Relaxed crystal structures

In2GaS4 (Fd-3m), relaxed in r2SCAN:
{"group": "Fd-3m", "origin": 2, "cell": {"a": 10.753}, "sites": [["Ga", "8a", 0.125, 0.125, 0.125], ["In", "16d", 0.5, 0.5, 0.5], ["S", "32e", 0.2519, 0.2519, 0.2519]]}

InGa2S4 (Fd-3m), relaxed in r2SCAN:
{"group": "Fd-3m", "origin": 2, "cell": {"a": 10.522}, "sites": [["In", "8a", 0.125, 0.125, 0.125], ["Ga", "16d", 0.5, 0.5, 0.5], ["S", "32e", 0.2615, 0.2615, 0.2615]]}

Ga3Se4 (Fd-3m), relaxed in r2SCAN:
{"group": "Fd-3m", "origin": 2, "cell": {"a": 10.809}, "sites": [["Ga", "8a", 0.125, 0.125, 0.125], ["Ga", "16d", 0.5, 0.5, 0.5], ["Se", "32e", 0.2566, 0.2566, 0.2566]]}
